Relaxed point defects in PrPdCu4 (F-43m)

Each is one defect in a periodic cell, named by the atoms that it adds and removes. Nearby atoms may have rearranged, and its site needn't be the most stable one. Unless it was free, the lattice is the bulk crystal's, which may come from another functional.

One interstitial H atom (Cu8HPd2Pr2), relaxed in r2SCAN with the lattice free:
13
Lattice="-3.6307 0.0226 3.5616 0.0001 0.0453 7.1231 -7.2615 7.207 7.1683" pbc="T T T"
Cu -2.72 2.697 2.708
Pd -1.822 1.813 5.373
Cu -4.529 0.937 6.308
Pr -3.632 3.608 7.138
Pr -7.263 7.203 7.215
Cu -2.72 0.93 8.038
Cu -6.316 4.471 8.001
H -7.456 5.417 8.957
Cu -4.529 2.735 11.561
Cu -8.122 6.358 11.657
Pd -5.604 5.439 12.519
Cu -8.122 4.521 13.38
Cu -9.946 6.386 13.475
